Relaxed structures from a DFT study of one Al atom on free-standing monolayer 1H-MoS2 with one S vacancy in the upper face, at 4% biaxial tension

They can include metastable forms and reference structures, such as a clean host or a free molecule. Learned potentials proposed many of the starting structures, and made any amorphous part.

A slab (AlMo27S53, net moment 1 μB), relaxed in r2SCAN+rVV10:
81
Lattice="14.8468 8.5718 0 -14.8468 8.5718 0 0 0 17" pbc="T T F"
S -1.666 2.883 6.979
S 1.666 2.928 6.957
S -6.61 5.697 7
S -3.311 5.708 6.995
S -0.002 5.71 6.998
S 3.312 5.734 6.979
S 6.6 5.706 6.987
S -8.236 8.549 6.991
S -4.959 8.545 6.991
S -1.657 8.548 6.988
S 11.501 8.546 6.978
S -11.501 8.551 6.981
S 1.651 8.561 6.987
S 4.951 8.567 6.991
S 8.232 8.559 6.994
S -9.885 11.424 6.99
S -6.603 11.406 6.986
S -3.325 11.382 6.98
S -0.005 11.394 6.991
S 3.309 11.404 6.991
S 6.592 11.421 7
S 9.887 11.418 7.008
S -1.718 14.211 6.957
S 1.673 14.231 6.982
S -4.962 14.263 6.997
S 4.935 14.276 7.014
S 0.001 17.125 7.183
Mo 1.79 1.068 8.483
Mo -3.308 3.816 8.52
Mo 0.016 3.809 8.513
Mo 3.317 3.841 8.499
Mo -8.25 6.654 8.521
Mo -4.959 6.651 8.517
Mo -1.658 6.656 8.513
Mo 1.657 6.666 8.506
Mo 4.954 6.666 8.508
Mo 8.237 6.653 8.512
Mo -9.868 9.51 8.508
Mo -6.599 9.504 8.512
Mo -3.31 9.493 8.508
Mo -0.005 9.495 8.506
Mo 3.3 9.508 8.512
Mo 6.592 9.514 8.517
Mo 9.872 9.501 8.52
Mo 13.073 9.576 8.5
Mo -4.96 12.349 8.506
Mo -1.683 12.324 8.5
Mo 1.66 12.337 8.509
Mo -8.241 12.373 8.505
Mo 4.943 12.363 8.521
Mo 8.237 12.37 8.521
Mo -0.047 15.035 8.485
Mo -3.307 15.199 8.513
Mo 3.289 15.227 8.533
S -1.654 2.861 10.032
S 1.687 2.904 10.042
S -6.606 5.7 10.04
S -3.307 5.713 10.037
S 0.004 5.713 10.024
S 3.309 5.727 10.028
S 6.596 5.702 10.029
S 11.525 8.546 10.033
S -11.521 8.586 10.043
S -8.238 8.558 10.038
S -4.955 8.552 10.033
S -1.655 8.553 10.029
S 1.647 8.559 10.029
S 4.948 8.561 10.033
S 8.229 8.553 10.037
S -9.885 11.431 10.018
S -6.604 11.411 10.029
S -3.321 11.387 10.028
S -0.011 11.391 10.019
S 3.301 11.401 10.039
S 6.592 11.416 10.04
S 9.887 11.417 10.032
S -1.688 14.204 10.043
S 1.635 14.231 10.043
S -4.962 14.257 10.024
S 4.943 14.272 10.038
Al 0.135 17.053 9.97

A slab (AlMo27S53, net moment 1 μB), relaxed in r2SCAN+rVV10:
81
Lattice="14.8468 8.5718 0 -14.8468 8.5718 0 0 0 17" pbc="T T F"
S -4.967 2.888 6.99
S -1.672 2.923 6.982
S 1.669 2.923 6.981
S 4.965 2.888 6.99
S -9.888 5.732 6.998
S -6.593 5.739 6.987
S -0.001 5.724 7.013
S 6.591 5.739 6.986
S 9.886 5.732 6.997
S -3.303 5.752 6.99
S 3.3 5.753 6.99
S -11.464 8.567 6.957
S -8.211 8.59 6.98
S -4.938 8.594 6.991
S -1.646 8.588 6.999
S 1.644 8.588 6.999
S 4.936 8.594 6.991
S 8.209 8.59 6.98
S 11.462 8.568 6.957
S -3.304 11.439 6.994
S -0.001 11.442 7.007
S 3.302 11.439 6.994
S -6.591 11.452 6.988
S 6.589 11.452 6.988
S -1.681 14.276 6.978
S 1.679 14.276 6.978
S -0.001 0.027 7.183
Mo -6.612 3.837 8.506
Mo -0.001 3.823 8.532
Mo 6.609 3.837 8.505
Mo -3.318 3.859 8.509
Mo 3.316 3.859 8.508
Mo -11.526 6.698 8.513
Mo -8.231 6.69 8.506
Mo -4.948 6.693 8.512
Mo -1.655 6.688 8.52
Mo 1.652 6.688 8.52
Mo 4.946 6.693 8.512
Mo 8.229 6.69 8.506
Mo 11.523 6.698 8.513
Mo -9.848 9.541 8.499
Mo -6.583 9.547 8.508
Mo -3.297 9.54 8.516
Mo -0.001 9.537 8.521
Mo 3.295 9.54 8.517
Mo 6.581 9.547 8.508
Mo 9.846 9.541 8.499
Mo -13.013 9.604 8.484
Mo 13.011 9.603 8.484
Mo -4.952 12.396 8.512
Mo -1.668 12.388 8.519
Mo 1.666 12.388 8.52
Mo 4.95 12.396 8.512
Mo -0.002 15.122 8.5
Al 0 0.181 9.97
S -4.973 2.884 10.018
S -1.691 2.889 10.043
S 1.689 2.89 10.043
S 4.971 2.885 10.018
S -9.883 5.735 10.024
S -6.597 5.736 10.029
S -3.309 5.747 10.038
S -0.001 5.733 10.038
S 3.306 5.747 10.038
S 6.595 5.736 10.029
S 9.881 5.735 10.024
S -11.474 8.598 10.042
S -8.218 8.591 10.028
S -4.945 8.593 10.033
S -1.65 8.589 10.039
S 1.648 8.589 10.039
S 4.943 8.593 10.033
S 8.216 8.591 10.028
S 11.472 8.597 10.043
S -3.311 11.44 10.036
S -0.001 11.442 10.031
S 3.309 11.439 10.037
S -6.597 11.451 10.029
S 6.594 11.451 10.029
S -1.668 14.298 10.032
S 1.665 14.298 10.032

A slab (AlMo27S53, net moment 1 μB), relaxed in r2SCAN+rVV10:
81
Lattice="14.8468 8.5718 0 -14.8468 8.5718 0 0 0 17" pbc="T T F"
Al -0.018 15.339 6.116
S -4.962 2.869 7.835
S -1.673 2.904 7.781
S 1.668 2.878 7.793
S 4.958 2.865 7.841
S -9.878 5.717 7.832
S -6.592 5.72 7.839
S -3.305 5.73 7.834
S 0.001 5.715 7.837
S 3.302 5.719 7.839
S 6.59 5.715 7.845
S 9.876 5.715 7.839
S -11.504 8.586 7.782
S -8.23 8.578 7.836
S -4.948 8.575 7.845
S -1.652 8.567 7.839
S 1.652 8.563 7.838
S 4.946 8.567 7.845
S 8.224 8.574 7.836
S 11.486 8.572 7.783
S -6.598 11.433 7.846
S -3.308 11.418 7.836
S 0.002 11.403 7.825
S 3.311 11.411 7.833
S 6.596 11.43 7.84
S -1.691 14.269 7.778
S 1.693 14.253 7.763
S -0.009 0.014 7.897
Mo -1.727 1.009 9.255
Mo -3.3 3.824 9.343
Mo 0 3.791 9.335
Mo -11.543 6.687 9.325
Mo 11.533 6.686 9.336
Mo -13.138 9.544 9.28
Mo -9.887 9.524 9.347
Mo 9.88 9.528 9.343
Mo -1.644 12.37 9.337
Mo 1.654 12.367 9.336
Mo 0.034 15.172 9.271
Mo -6.603 3.817 9.356
Mo 3.296 3.811 9.35
Mo 6.599 3.813 9.363
Mo -8.239 6.674 9.354
Mo -4.947 6.671 9.362
Mo -1.652 6.666 9.355
Mo 1.65 6.663 9.357
Mo 4.944 6.664 9.365
Mo 8.236 6.67 9.358
Mo -6.595 9.529 9.364
Mo -3.297 9.524 9.36
Mo 0.002 9.514 9.353
Mo 3.298 9.519 9.359
Mo 6.59 9.527 9.362
Mo -4.948 12.386 9.358
Mo 4.947 12.383 9.352
S -1.634 2.827 10.842
S 1.625 2.81 10.846
S -11.582 8.57 10.843
S 11.575 8.59 10.833
S -1.622 14.323 10.819
S 1.652 14.316 10.834
S -4.947 2.86 10.863
S 4.944 2.854 10.871
S -9.905 5.73 10.857
S -6.598 5.718 10.878
S -3.297 5.713 10.876
S 0 5.694 10.861
S 3.291 5.706 10.879
S 6.594 5.715 10.884
S 9.901 5.728 10.868
S -8.248 8.574 10.877
S -4.945 8.576 10.882
S -1.646 8.568 10.876
S 1.647 8.566 10.877
S 4.944 8.571 10.882
S 8.243 8.576 10.876
S -6.595 11.435 10.881
S -3.288 11.436 10.871
S 0.003 11.434 10.858
S 3.293 11.431 10.87
S 6.593 11.437 10.876

A slab (AlMo27S53, net moment 1 μB), relaxed in r2SCAN+rVV10:
81
Lattice="14.8468 8.5718 0 -14.8468 8.5718 0 0 0 17" pbc="T T F"
Al 13.328 7.696 6.114
S -4.966 2.874 7.834
S -1.665 2.912 7.773
S 1.676 2.888 7.793
S 4.956 2.862 7.846
S -9.888 5.714 7.838
S -6.599 5.72 7.843
S -3.306 5.73 7.837
S 0.005 5.723 7.839
S 3.304 5.724 7.843
S 6.59 5.713 7.846
S 9.869 5.698 7.826
S -11.507 8.58 7.793
S -8.238 8.572 7.842
S -4.954 8.568 7.848
S -1.651 8.566 7.842
S 1.654 8.569 7.843
S 4.943 8.57 7.848
S 8.22 8.575 7.835
S 11.495 8.562 7.754
S -6.604 11.422 7.846
S -3.311 11.404 7.834
S 0.006 11.406 7.833
S 3.309 11.416 7.837
S 6.593 11.431 7.842
S -1.684 14.248 7.755
S 1.69 14.246 7.772
S 0.014 0.009 7.889
Mo -1.702 1.023 9.246
Mo 0.036 15.159 9.246
Mo 1.71 0.987 9.287
Mo -3.3 3.82 9.342
Mo 0.005 3.797 9.332
Mo -11.555 6.678 9.332
Mo 11.537 6.662 9.311
Mo 9.876 9.533 9.342
Mo -1.654 12.359 9.341
Mo 1.659 12.376 9.342
Mo -6.605 3.815 9.357
Mo 3.299 3.816 9.354
Mo 6.599 3.81 9.366
Mo -8.246 6.67 9.361
Mo -4.951 6.667 9.365
Mo -1.652 6.666 9.358
Mo 1.653 6.668 9.361
Mo 4.946 6.667 9.368
Mo 8.241 6.67 9.354
Mo -9.892 9.521 9.353
Mo -6.6 9.522 9.368
Mo -3.301 9.517 9.362
Mo 0.002 9.517 9.357
Mo 3.298 9.523 9.365
Mo 6.591 9.527 9.362
Mo -4.951 12.374 9.354
Mo 4.947 12.381 9.358
S -1.626 2.826 10.838
S 11.586 8.581 10.804
S -1.623 14.316 10.803
S 1.635 14.322 10.838
S 1.627 2.822 10.85
S -4.947 2.856 10.862
S 4.943 2.854 10.875
S -9.912 5.725 10.863
S -6.602 5.714 10.882
S -3.297 5.708 10.877
S 0.001 5.697 10.863
S 3.295 5.712 10.883
S 6.601 5.717 10.883
S 9.909 5.721 10.856
S -11.589 8.57 10.85
S -8.253 8.57 10.883
S -4.949 8.57 10.886
S -1.648 8.566 10.879
S 1.647 8.57 10.883
S 4.947 8.574 10.886
S 8.249 8.576 10.874
S -6.596 11.43 10.883
S -3.295 11.429 10.873
S -0.001 11.433 10.862
S 3.295 11.434 10.877
S 6.595 11.434 10.879

A slab (AlMo27S53, net moment 1 μB), relaxed in r2SCAN+rVV10:
81
Lattice="14.8468 8.5718 0 -14.8468 8.5718 0 0 0 17" pbc="T T F"
Al 13.295 9.449 6.113
S -4.953 2.862 7.827
S -1.639 2.901 7.766
S 1.701 2.876 7.787
S -9.88 5.705 7.84
S -6.589 5.711 7.841
S -3.292 5.724 7.834
S 0.029 5.722 7.834
S 3.331 5.717 7.84
S 6.618 5.703 7.848
S 11.53 8.536 7.78
S -11.504 8.568 7.798
S -8.228 8.562 7.843
S -4.939 8.562 7.848
S -1.633 8.559 7.842
S 1.675 8.565 7.842
S 4.97 8.561 7.847
S 8.252 8.56 7.838
S -9.871 11.422 7.845
S -6.587 11.411 7.848
S -3.293 11.397 7.838
S 0.021 11.402 7.837
S 3.328 11.407 7.837
S 6.61 11.42 7.841
S -1.664 14.224 7.785
S 1.696 14.233 7.783
S -4.943 14.257 7.84
S 0.025 17.118 7.896
Mo -1.671 1.004 9.272
Mo -3.292 3.81 9.337
Mo 0.037 3.794 9.328
Mo -11.546 6.666 9.338
Mo 9.908 9.525 9.338
Mo -13.137 9.555 9.285
Mo -1.639 12.354 9.345
Mo 1.678 12.364 9.346
Mo 0.028 15.133 9.257
Mo -3.274 15.206 9.338
Mo -6.589 3.805 9.355
Mo 3.322 3.808 9.351
Mo -8.234 6.659 9.36
Mo -4.938 6.658 9.362
Mo -1.633 6.654 9.354
Mo 1.677 6.662 9.357
Mo 4.971 6.658 9.367
Mo 8.269 6.655 9.36
Mo -9.882 9.512 9.354
Mo -6.587 9.511 9.368
Mo -3.285 9.506 9.364
Mo 0.021 9.508 9.358
Mo 3.321 9.514 9.364
Mo 6.617 9.516 9.362
Mo -8.229 12.37 9.367
Mo -4.936 12.359 9.361
Mo 4.964 12.37 9.358
S -1.606 2.833 10.835
S 1.647 2.818 10.847
S 11.611 8.567 10.819
S -1.604 14.292 10.835
S 1.648 14.305 10.844
S -4.926 2.847 10.86
S -9.898 5.714 10.865
S -6.587 5.704 10.88
S -3.283 5.697 10.872
S 0.026 5.691 10.86
S 3.318 5.704 10.88
S 6.623 5.706 10.884
S -11.585 8.563 10.85
S -8.243 8.559 10.883
S -4.935 8.557 10.885
S -1.629 8.553 10.878
S 1.67 8.561 10.881
S 4.972 8.564 10.884
S 8.279 8.568 10.873
S -9.887 11.416 10.875
S -6.583 11.415 10.887
S -3.281 11.413 10.878
S 0.02 11.42 10.865
S 3.316 11.422 10.879
S 6.615 11.424 10.879
S -4.92 14.272 10.87

A slab (AlMo27S53, net moment 1 μB), relaxed in r2SCAN+rVV10:
81
Lattice="14.8468 8.5718 0 -14.8468 8.5718 0 0 0 17" pbc="T T F"
Al -0.007 1.762 6.112
S -1.669 2.908 7.756
S 1.665 2.906 7.753
S -6.604 5.719 7.844
S -3.317 5.738 7.835
S -0.001 5.748 7.826
S 3.315 5.738 7.834
S 6.602 5.719 7.843
S -11.493 8.557 7.773
S -8.233 8.57 7.838
S -4.95 8.578 7.85
S -1.654 8.581 7.847
S 1.652 8.581 7.847
S 8.231 8.57 7.839
S 11.492 8.558 7.774
S -9.875 11.435 7.833
S -6.594 11.427 7.845
S -3.305 11.421 7.845
S -0.001 11.421 7.847
S 3.303 11.421 7.845
S 6.592 11.427 7.846
S 9.873 11.435 7.835
S -1.662 14.249 7.795
S 1.66 14.249 7.795
S -4.955 14.278 7.84
S 4.953 14.277 7.84
S 4.949 8.579 7.85
S 0 17.128 7.885
Mo -13.112 9.532 9.245
Mo 13.111 9.533 9.244
Mo -3.319 3.825 9.342
Mo -0.001 3.822 9.31
Mo 3.316 3.824 9.339
Mo -9.89 9.52 9.342
Mo 9.888 9.52 9.344
Mo -3.286 15.241 9.333
Mo -0.001 15.175 9.289
Mo 3.284 15.24 9.333
Mo 6.605 3.812 9.358
Mo -8.25 6.67 9.359
Mo -4.955 6.673 9.364
Mo -1.656 6.673 9.355
Mo 1.654 6.672 9.354
Mo 4.953 6.673 9.363
Mo 8.248 6.67 9.36
Mo -6.599 9.526 9.367
Mo -3.301 9.527 9.37
Mo -0.001 9.524 9.367
Mo 3.299 9.527 9.37
Mo 6.597 9.526 9.368
Mo -4.949 12.378 9.362
Mo -1.655 12.379 9.355
Mo 1.653 12.379 9.355
Mo 4.947 12.378 9.363
Mo 8.24 12.384 9.359
S -1.638 2.819 10.803
S 1.637 2.819 10.802
S -11.588 8.567 10.838
S 11.587 8.567 10.839
S -4.946 2.856 10.864
S 4.944 2.856 10.862
S -6.606 5.716 10.881
S -3.303 5.711 10.874
S -0.001 5.701 10.856
S 3.3 5.71 10.873
S 6.603 5.715 10.88
S 9.913 5.723 10.865
S -8.257 8.573 10.878
S -4.952 8.574 10.887
S -1.651 8.569 10.884
S 1.649 8.569 10.884
S 4.95 8.573 10.888
S 8.254 8.573 10.879
S -6.599 11.432 10.884
S -3.299 11.435 10.885
S -0.001 11.435 10.878
S 3.297 11.435 10.885
S 6.597 11.433 10.885
S -1.63 14.325 10.852
S 1.628 14.325 10.852
S 4.932 14.295 10.865

A slab (AlMo27S53, net moment 1 μB), relaxed in r2SCAN+rVV10:
81
Lattice="14.8468 8.5718 0 -14.8468 8.5718 0 0 0 17" pbc="T T F"
S -4.96 2.864 7.001
S -1.667 2.921 6.962
S 1.666 2.924 6.961
S 4.958 2.865 7
S -9.9 5.717 7.006
S -6.609 5.718 6.994
S -3.315 5.735 6.985
S -0.001 5.729 6.989
S 3.313 5.737 6.984
S 6.606 5.718 6.994
S 9.897 5.716 7.006
S -11.515 8.573 6.987
S -8.243 8.571 6.995
S -4.962 8.571 6.989
S -1.658 8.57 6.981
S 1.656 8.571 6.98
S 4.96 8.572 6.989
S 8.24 8.572 6.995
S 11.513 8.571 6.987
S -6.602 11.429 6.993
S -3.323 11.406 6.98
S -0.001 11.408 6.981
S 3.32 11.407 6.98
S 6.6 11.43 6.993
S -1.708 14.233 6.962
S 1.704 14.234 6.963
S 14.846 8.57 7.176
Mo -1.758 1.067 8.496
Mo 1.758 1.071 8.495
Mo -6.607 3.817 8.514
Mo -3.311 3.844 8.509
Mo 0.001 3.827 8.505
Mo 3.31 3.846 8.508
Mo 6.605 3.817 8.514
Mo -8.247 6.671 8.518
Mo -4.96 6.674 8.511
Mo -1.659 6.678 8.503
Mo 1.657 6.679 8.503
Mo 4.958 6.675 8.51
Mo 8.245 6.67 8.518
Mo -9.878 9.524 8.517
Mo -6.601 9.525 8.515
Mo -3.309 9.515 8.505
Mo -0.001 9.511 8.497
Mo 3.307 9.516 8.505
Mo 6.598 9.526 8.514
Mo 9.877 9.523 8.518
Mo -1.675 12.342 8.496
Mo 1.672 12.342 8.496
Mo -4.954 12.371 8.511
Mo 4.951 12.372 8.512
Mo -0.003 15.037 8.469
Mo -3.297 15.226 8.523
Mo 3.295 15.229 8.524
S -4.959 2.87 10.027
S -1.663 2.908 10.038
S 1.664 2.91 10.039
S 4.957 2.871 10.026
S -6.603 5.718 10.035
S -3.308 5.738 10.029
S 0 5.731 10.018
S 3.306 5.739 10.028
S 6.6 5.718 10.035
S -11.541 8.588 10.035
S -8.24 8.573 10.039
S -4.954 8.572 10.031
S -1.652 8.572 10.022
S 1.65 8.573 10.022
S 4.952 8.573 10.03
S 8.237 8.572 10.039
S 11.539 8.585 10.034
S -6.6 11.43 10.034
S -3.312 11.408 10.028
S -0.002 11.404 10.01
S 3.309 11.409 10.029
S 6.597 11.43 10.034
S -1.662 14.224 10.037
S 1.658 14.226 10.037
S -4.952 14.279 10.031
S 4.949 14.281 10.032
Al 0.008 17.021 9.974

A slab (AlMo27S53, net moment 1 μB), relaxed in r2SCAN+rVV10:
81
Lattice="14.8468 8.5718 0 -14.8468 8.5718 0 0 0 17" pbc="T T F"
S 1.641 3.151 6.845
S 0.058 0.226 7
S 4.907 2.839 7.009
S -1.694 2.883 6.978
S -6.535 5.665 7.039
S -3.3 5.712 7.029
S 6.517 5.69 7.02
S 9.719 5.655 7.007
S -0.044 5.809 7.005
S 3.281 5.813 7.002
S -11.594 8.486 7.023
S -8.282 8.54 7.033
S -5.001 8.525 7.035
S 8.228 8.535 7.038
S -1.682 8.6 7.034
S 1.626 8.623 7.037
S 4.949 8.577 7.037
S 11.483 8.568 7.011
S -3.434 11.339 7.028
S -6.683 11.378 7.026
S 6.673 11.355 7.042
S 9.913 11.404 7.042
S -1.96 14.121 6.966
S 5.18 14.134 6.974
S 3.361 11.392 7.059
S -0.025 11.477 7.077
S 1.877 14.218 7.056
Mo 1.69 1.397 8.391
Mo -1.687 1.006 8.482
Mo 6.525 3.783 8.539
Mo -0.029 3.89 8.488
Mo 3.282 3.91 8.501
Mo 8.144 6.622 8.55
Mo 11.301 6.629 8.533
Mo -1.677 6.701 8.546
Mo 1.621 6.72 8.538
Mo 4.915 6.685 8.549
Mo -9.941 9.504 8.529
Mo -5.066 12.33 8.549
Mo 1.405 16.09 8.535
Mo -3.289 3.808 8.551
Mo -8.167 6.61 8.561
Mo -4.933 6.635 8.561
Mo -6.655 9.482 8.554
Mo -3.374 9.477 8.556
Mo 3.31 9.509 8.567
Mo 6.615 9.481 8.567
Mo 9.881 9.5 8.558
Mo -0.032 9.552 8.561
Mo -1.834 12.273 8.56
Mo 1.735 12.328 8.584
Mo 5.071 12.304 8.573
Mo 8.294 12.337 8.568
Mo 3.673 15.001 8.562
Al -0.899 15.243 8.574
S -1.606 2.838 10.034
S 4.876 2.841 10.04
S -0.032 5.758 10.045
S -11.735 8.54 9.999
S 11.556 8.564 10.039
S 1.608 3.028 10.051
S -6.533 5.673 10.09
S -3.282 5.705 10.078
S 6.514 5.679 10.073
S 9.728 5.663 10.08
S 3.265 5.768 10.059
S -5.003 8.529 10.081
S 8.238 8.521 10.08
S -8.306 8.551 10.066
S -1.683 8.586 10.075
S 1.621 8.596 10.074
S 4.948 8.557 10.087
S -3.443 11.337 10.081
S -6.693 11.386 10.069
S 3.366 11.385 10.094
S 6.678 11.351 10.101
S 9.932 11.4 10.081
S -0.039 11.466 10.061
S -1.99 14.101 10.148
S 1.882 14.26 10.094
S 5.181 14.149 10.155

A slab (AlMo27S53, net moment 1 μB), relaxed in r2SCAN+rVV10:
81
Lattice="14.8468 8.5718 0 -14.8468 8.5718 0 0 0 17" pbc="T T F"
S -2.154 13.992 6.563
S 11.44 8.649 7.019
S -4.983 2.89 7.148
S -1.717 2.935 7.087
S 1.658 2.995 7.051
S -0.027 5.747 7.145
S 9.732 5.684 7.079
S 8.191 8.56 7.134
S -3.382 11.32 7.114
S 0.043 11.368 7.121
S -9.802 5.66 7.181
S -6.585 5.717 7.191
S -3.327 5.746 7.16
S 3.295 5.743 7.155
S 6.545 5.676 7.166
S -11.495 8.528 7.223
S 4.947 8.55 7.161
S -8.279 8.578 7.226
S -5 8.558 7.191
S -1.688 8.561 7.159
S 1.647 8.559 7.16
S -9.911 11.391 7.202
S -6.65 11.394 7.183
S 3.326 11.395 7.19
S 6.605 11.41 7.179
S -0.023 0.079 7.31
S 1.65 14.321 7.435
Al -0.547 15.01 7.465
Mo 11.436 6.713 8.448
Mo -1.673 12.305 8.515
Mo -1.787 1.056 8.559
Mo 1.685 1.161 8.599
Mo -0.026 3.826 8.632
Mo 9.854 9.527 8.626
Mo -4.977 12.374 8.648
Mo -3.318 3.843 8.666
Mo 3.284 3.849 8.668
Mo 6.57 3.795 8.71
Mo -8.209 6.649 8.727
Mo 8.195 6.649 8.656
Mo -4.951 6.669 8.711
Mo -1.675 6.674 8.678
Mo 1.634 6.669 8.673
Mo 4.935 6.66 8.689
Mo -9.932 9.506 8.746
Mo -6.622 9.516 8.73
Mo -3.341 9.503 8.686
Mo -0.024 9.505 8.664
Mo 3.316 9.485 8.688
Mo 6.59 9.5 8.683
Mo 1.672 12.241 8.741
Mo 4.988 12.345 8.719
Mo 8.251 12.374 8.696
Mo 3.504 15.11 8.781
Mo 0.934 15.902 9.3
S -1.334 14.558 9.623
S 9.939 5.746 10.102
S 11.539 8.549 10.073
S -3.278 11.473 10.134
S -1.659 2.846 10.154
S 1.614 2.923 10.18
S 4.904 2.862 10.224
S -6.563 5.695 10.236
S -3.298 5.715 10.213
S -0.024 5.708 10.176
S 3.279 5.73 10.203
S 6.582 5.706 10.212
S -11.811 8.501 10.23
S 4.953 8.545 10.213
S 8.246 8.55 10.177
S -4.961 8.572 10.238
S -1.67 8.57 10.197
S 1.628 8.559 10.191
S 3.334 11.332 10.235
S -6.596 11.446 10.216
S -0.08 11.417 10.161
S 6.627 11.383 10.221
S 9.902 11.409 10.18
S -9.747 5.646 10.293
S -8.272 8.566 10.257
S 1.97 14.068 10.437

A slab (AlMo27S53, net moment 1 μB), relaxed in r2SCAN+rVV10:
81
Lattice="14.8468 8.5718 0 -14.8468 8.5718 0 0 0 17" pbc="T T F"
S 1.657 3.23 6.839
S 0.068 0.333 6.985
S 4.917 2.856 7.021
S -1.696 2.973 6.966
S 9.772 5.646 7.022
S -3.336 5.728 7.036
S 6.554 5.708 7.031
S 3.312 5.844 7.006
S -0.045 5.855 7.002
S -11.642 8.507 7.042
S -8.318 8.542 7.047
S -5.034 8.52 7.042
S 8.261 8.547 7.041
S 11.562 8.532 7.015
S -1.713 8.582 7.039
S 1.642 8.616 7.039
S 4.963 8.599 7.042
S -3.429 11.309 7.024
S -6.675 11.377 7.036
S -0.04 11.368 7.046
S 9.907 11.4 7.045
S -1.921 14.088 6.956
S 5.1 14.147 6.993
S -6.585 5.668 7.053
S 3.302 11.41 7.065
S 6.644 11.369 7.052
S 1.753 14.252 7.065
Mo -1.622 1.114 8.44
Mo 1.683 1.485 8.388
Mo 6.544 3.795 8.548
Mo -0.018 3.955 8.484
Mo 3.305 3.952 8.506
Mo 1.635 6.733 8.541
Mo -9.966 9.52 8.542
Al -0.381 14.457 8.548
Mo -3.448 15.148 8.528
Mo 1.349 16.206 8.55
Mo -3.309 3.83 8.553
Mo -8.229 6.612 8.574
Mo -4.974 6.639 8.571
Mo 8.195 6.637 8.554
Mo -1.697 6.704 8.551
Mo 4.944 6.711 8.555
Mo -6.675 9.48 8.565
Mo -3.401 9.462 8.566
Mo -0.04 9.504 8.565
Mo 3.309 9.525 8.572
Mo 6.627 9.492 8.572
Mo 9.927 9.492 8.551
Mo -1.793 12.186 8.559
Mo -5.04 12.314 8.556
Mo 1.617 12.294 8.585
Mo 5.017 12.314 8.582
Mo 8.274 12.335 8.575
Mo 3.577 15.014 8.575
S -1.592 2.9 10.028
S 4.886 2.864 10.047
S 11.669 8.541 9.993
S -11.773 8.578 10.016
S 1.615 3.098 10.058
S -6.58 5.67 10.097
S -3.312 5.714 10.084
S 6.553 5.7 10.074
S 9.79 5.659 10.07
S -0.032 5.795 10.051
S 3.293 5.798 10.065
S -5.034 8.525 10.095
S 8.281 8.535 10.08
S -8.339 8.555 10.077
S -1.71 8.566 10.083
S 1.636 8.588 10.082
S 4.961 8.58 10.094
S -3.431 11.317 10.097
S -6.683 11.389 10.077
S -0.057 11.361 10.095
S 3.302 11.401 10.097
S 6.651 11.362 10.104
S 9.931 11.387 10.08
S -1.928 14.098 10.133
S 1.744 14.285 10.096
S 5.101 14.157 10.161

A slab (AlMo27S53, net moment 1 μB), relaxed in r2SCAN+rVV10:
81
Lattice="14.8468 8.5718 0 -14.8468 8.5718 0 0 0 17" pbc="T T F"
S 14.515 8.45 6.831
S 11.351 8.518 6.926
S -1.752 2.906 6.976
S -6.52 5.624 7.036
S -3.295 5.713 7.04
S 9.804 5.666 7.023
S 3.234 5.901 6.998
S -7.992 8.41 6.988
S -11.246 8.456 7.036
S -4.876 8.539 7.05
S 8.148 8.516 7.025
S -1.646 8.588 7.046
S 1.602 8.643 7.048
S -3.344 11.407 7.04
S 3.267 11.447 7.045
S 6.587 11.389 7.037
S 9.857 11.375 7.028
S -0.033 11.462 7.041
S -1.764 14.21 6.955
S 5.032 14.215 7.049
S 1.658 14.314 7.01
S 1.628 2.943 7.074
S -0.037 5.743 7.058
S 6.516 5.653 7.056
S 4.902 8.598 7.05
S -10.05 11.322 7.133
S -6.651 11.396 7.059
Mo 12.931 9.524 8.418
Mo -0.159 15.178 8.424
Mo -3.347 3.793 8.543
Mo 11.468 6.647 8.499
Mo 9.8 9.458 8.532
Mo -1.709 12.383 8.549
Mo 3.39 15.165 8.549
Al 0.637 0.837 8.611
Mo -0.123 3.822 8.555
Mo 3.193 4.156 8.591
Mo -8.112 6.565 8.571
Mo -4.91 6.625 8.571
Mo 8.167 6.625 8.554
Mo -1.666 6.687 8.571
Mo 4.896 6.705 8.575
Mo 1.604 6.761 8.577
Mo -9.505 9.24 8.587
Mo -6.504 9.468 8.576
Mo -3.278 9.519 8.571
Mo 6.558 9.506 8.563
Mo -0.03 9.573 8.57
Mo 3.256 9.563 8.572
Mo -11.829 10.194 8.62
Mo -8.308 12.33 8.581
Mo 4.958 12.339 8.563
Mo 8.252 12.315 8.559
Mo -4.998 12.352 8.558
Mo 1.615 12.422 8.551
S -1.736 2.793 10.036
S 11.475 8.524 10.028
S -1.718 14.329 10.025
S 1.576 14.397 10.006
S 1.624 2.998 10.118
S -6.518 5.611 10.099
S -3.29 5.686 10.086
S -0.05 5.728 10.084
S 6.536 5.668 10.084
S 9.847 5.697 10.051
S -11.222 8.421 10.138
S -4.87 8.537 10.098
S 8.181 8.52 10.078
S -1.646 8.589 10.098
S 4.911 8.605 10.091
S 1.6 8.651 10.101
S -10.038 11.331 10.059
S -6.632 11.406 10.086
S -3.333 11.432 10.082
S 6.591 11.39 10.088
S 9.873 11.358 10.065
S -0.036 11.487 10.076
S 3.26 11.465 10.081
S 5.014 14.212 10.074
S 3.24 5.917 10.165
S -7.981 8.402 10.169
